Relaxed structures: R-3m GeSb2Te4(0001) on R-3m Al4C3(0001)

4 cells of GeSb2Te4(0001) on 7 of Al4C3(0001), with [2-1-10] along [41-50]; the film is strained by +3.4% and +3.4% in the plane and −4.2% along its normal. The learned potential PET-MAD placed the film on the substrate, for up to three pairs of terminations. DFT then relaxed up to 6 Å on each side of the interface, with the rest of the substrate held and the rest of the film rigid, and the same atoms of each slab alone.

The interface (84 Al, 63 C, 8 Ge, 16 Sb and 32 Te atoms), relaxed in r2SCAN+rVV10:
203
Lattice="-1.6652 8.6527 0 -6.6608 -5.7685 0 0 0 64" pbc="T T F"
Al -6.663 -3.85 7.205
Al -4.997 -0.966 7.205
Al -1.667 -0.966 7.205
Al -6.662 1.918 7.205
Al -3.332 1.918 7.205
Al -4.997 4.802 7.205
Al -1.667 4.802 7.205
C -4.997 -2.89 7.441
C -6.663 -0.005 7.441
C -3.332 -0.005 7.441
C -4.997 2.879 7.441
C -1.667 2.879 7.441
C -3.332 5.763 7.441
C -1.667 8.647 7.441
Al -4.994 -2.888 9.383
Al -6.659 -0.004 9.383
Al -3.329 -0.004 9.383
Al -8.324 2.881 9.383
Al -4.994 2.881 9.383
Al -1.663 2.881 9.383
Al -3.329 5.765 9.383
C -6.661 -3.849 10.39
C -4.996 -0.965 10.39
C -1.665 -0.965 10.39
C -6.661 1.919 10.39
C -3.33 1.919 10.39
C -4.996 4.804 10.39
C -1.665 4.804 10.39
Al -6.66 -1.928 11.371
Al -3.329 -1.928 11.371
Al -4.994 0.957 11.371
Al -1.664 0.957 11.371
Al -6.66 3.841 11.371
Al -3.329 3.841 11.371
Al -1.664 6.725 11.371
C -6.661 -1.923 13.28
C -3.33 -1.923 13.28
C -4.996 0.961 13.28
C -1.665 0.961 13.28
C -6.661 3.846 13.28
C -3.33 3.846 13.28
C -1.665 6.73 13.28
Al -6.661 -3.846 13.618
Al -4.996 -0.961 13.618
Al -1.665 -0.961 13.618
Al -6.661 1.923 13.618
Al -3.33 1.923 13.618
Al -4.996 4.807 13.618
Al -1.665 4.807 13.618
Al -6.661 -1.923 15.436
Al -3.33 -1.923 15.436
Al -4.996 0.961 15.436
Al -1.665 0.961 15.436
Al -6.661 3.846 15.436
Al -3.33 3.846 15.436
Al -1.665 6.73 15.436
C -6.661 -3.846 15.773
C -4.996 -0.961 15.773
C -1.665 -0.961 15.773
C -6.661 1.923 15.773
C -3.33 1.923 15.773
C -4.996 4.807 15.773
C -1.665 4.807 15.773
Al -6.661 -3.846 17.686
Al -4.996 -0.961 17.686
Al -1.665 -0.961 17.686
Al -6.661 1.923 17.686
Al -3.33 1.923 17.686
Al -4.996 4.807 17.686
Al -1.665 4.807 17.686
C -6.661 -1.923 18.677
C -3.33 -1.923 18.677
C -4.996 0.961 18.677
C -1.665 0.961 18.677
C -6.661 3.846 18.677
C -3.33 3.846 18.677
C -1.665 6.73 18.677
Al -4.996 -2.884 19.668
Al -6.661 0 19.668
Al -3.33 0 19.668
Al 0 0 19.668
Al -4.996 2.884 19.668
Al -1.665 2.884 19.668
Al -3.33 5.768 19.668
C -4.996 -2.884 21.58
C -6.661 0 21.58
C -3.33 0 21.58
C 0 0 21.58
C -4.996 2.884 21.58
C -1.665 2.884 21.58
C -3.33 5.768 21.58
Al -6.661 -1.923 21.917
Al -3.33 -1.923 21.917
Al -4.996 0.961 21.917
Al -1.665 0.961 21.917
Al -6.661 3.846 21.917
Al -3.33 3.846 21.917
Al -1.665 6.73 21.917
Al -4.996 -2.884 23.736
Al -6.661 0 23.736
Al -3.33 0 23.736
Al 0 0 23.736
Al -4.996 2.884 23.736
Al -1.665 2.884 23.736
Al -3.33 5.768 23.736
C -6.661 -1.923 24.073
C -3.33 -1.923 24.073
C -4.996 0.961 24.073
C -1.665 0.961 24.073
C -6.661 3.846 24.073
C -3.33 3.846 24.073
C -1.665 6.73 24.073
Al -6.668 -1.921 25.987
Al -3.334 -1.922 25.985
Al -4.994 0.965 25.985
Al -1.664 0.96 25.985
Al -6.661 3.847 25.989
Al -3.327 3.852 25.987
Al -1.663 6.725 25.987
C -6.66 -5.768 26.973
C -4.997 -2.884 26.973
C -6.664 0 26.973
C -3.331 0.001 26.966
C -4.996 2.887 26.973
C -1.665 2.888 26.974
C -3.329 5.768 26.973
Al -6.67 -3.838 27.979
Al -5.004 -0.96 27.966
Al -1.662 -0.967 27.966
Al -6.662 1.914 27.979
Al -3.327 1.931 27.966
Al -4.987 4.814 27.979
Al -1.666 4.809 28.003
C -6.666 -3.838 29.916
C -4.992 -0.964 29.896
C -1.664 -0.952 29.896
C -6.665 1.92 29.915
C -3.339 1.924 29.897
C -4.991 4.81 29.915
C -1.666 4.81 29.942
Al -4.995 -2.883 30.146
Al -3.333 0.004 30.12
Al -0.001 0.007 30.148
Al -5.002 2.887 30.146
Al -6.657 -0.001 30.215
Al -1.674 2.886 30.216
Al -3.332 5.779 30.218
Te -3.33 6.632 33.244
Te -5.924 -0.417 33.254
Te -2.412 2.466 33.254
Te -6.675 3.862 33.262
Sb -4.082 -2.416 34.922
Sb -0.805 0.641 34.946
Sb -5.097 1.939 34.934
Sb -1.673 4.849 34.889
Te -3.336 0.009 36.841
Te -6.668 -2.931 36.857
Te -7.441 1.48 36.853
Te -4.224 4.376 36.852
Ge -5.838 -0.442 38.498
Ge -2.508 2.442 38.498
Ge -6.671 3.884 38.498
Ge -3.34 6.769 38.498
Te -4.163 -2.37 40.148
Te -0.833 0.515 40.148
Te -4.996 1.957 40.148
Te -1.665 4.841 40.148
Sb -6.666 -2.846 42.08
Sb -3.335 0.038 42.08
Sb -7.498 1.48 42.08
Sb -4.168 4.364 42.08
Te -5.825 -0.445 43.709
Te -2.494 2.439 43.709
Te -6.657 3.881 43.709
Te -3.327 6.765 43.709
Te -4.159 -2.365 46.455
Te -0.828 0.519 46.455
Te -4.991 1.961 46.455
Te -1.661 4.845 46.455
Sb -6.666 -2.845 48.084
Sb -3.336 0.039 48.084
Sb -7.499 1.481 48.084
Sb -4.168 4.366 48.084
Te -5.826 -0.448 50.017
Te -2.496 2.436 50.017
Te -6.659 3.878 50.017
Te -3.329 6.763 50.017
Ge -4.173 -2.365 51.674
Ge -0.842 0.519 51.674
Ge -5.006 1.962 51.674
Ge -1.675 4.846 51.674
Te -6.659 -2.85 53.306
Te -3.329 0.035 53.306
Te -7.492 1.477 53.306
Te -4.161 4.361 53.306
Sb -5.833 -0.438 55.262
Sb -2.502 2.446 55.262
Sb -6.665 3.888 55.262
Sb -3.335 6.772 55.262
Te -4.159 -2.368 56.893
Te -0.828 0.516 56.893
Te -4.991 1.958 56.893
Te -1.661 4.842 56.893

The strained slab of R-3m GeSb2Te4(0001) alone (8 Ge, 16 Sb and 32 Te atoms), relaxed in r2SCAN+rVV10:
56
Lattice="-1.6652 8.6527 0 -6.6608 -5.7685 0 0 0 38.4" pbc="T T F"
Te -5.838 -0.482 7.386
Te -2.507 2.402 7.386
Te -6.671 3.845 7.386
Te -3.34 6.729 7.386
Sb -4.165 -2.356 9.023
Sb -0.835 0.529 9.023
Sb -4.998 1.97 9.024
Sb -1.666 4.854 9.024
Te -6.672 -2.889 10.968
Te -3.342 -0.005 10.967
Te -7.503 1.436 10.967
Te -4.174 4.321 10.967
Ge -5.842 -0.454 12.609
Ge -2.512 2.431 12.609
Ge -6.675 3.873 12.609
Ge -3.344 6.757 12.609
Te -4.167 -2.381 14.259
Te -0.837 0.503 14.259
Te -5 1.945 14.259
Te -1.669 4.829 14.259
Sb -6.67 -2.858 16.191
Sb -3.339 0.026 16.191
Sb -7.502 1.469 16.191
Sb -4.172 4.353 16.191
Te -5.829 -0.457 17.82
Te -2.498 2.427 17.82
Te -6.661 3.869 17.82
Te -3.331 6.754 17.82
Te -4.163 -2.377 20.566
Te -0.832 0.507 20.566
Te -4.995 1.949 20.566
Te -1.665 4.834 20.566
Sb -6.67 -2.857 22.195
Sb -3.34 0.028 22.195
Sb -7.503 1.47 22.195
Sb -4.172 4.354 22.195
Te -5.83 -0.46 24.128
Te -2.5 2.425 24.128
Te -6.663 3.867 24.128
Te -3.333 6.751 24.128
Ge -4.177 -2.377 25.785
Ge -0.846 0.508 25.785
Ge -5.01 1.95 25.785
Ge -1.679 4.834 25.785
Te -6.663 -2.861 27.417
Te -3.333 0.023 27.417
Te -7.496 1.465 27.417
Te -4.165 4.349 27.417
Sb -5.837 -0.45 29.373
Sb -2.506 2.434 29.373
Sb -6.669 3.877 29.373
Sb -3.339 6.761 29.373
Te -4.163 -2.38 31.004
Te -0.832 0.504 31.004
Te -4.995 1.946 31.004
Te -1.665 4.83 31.004
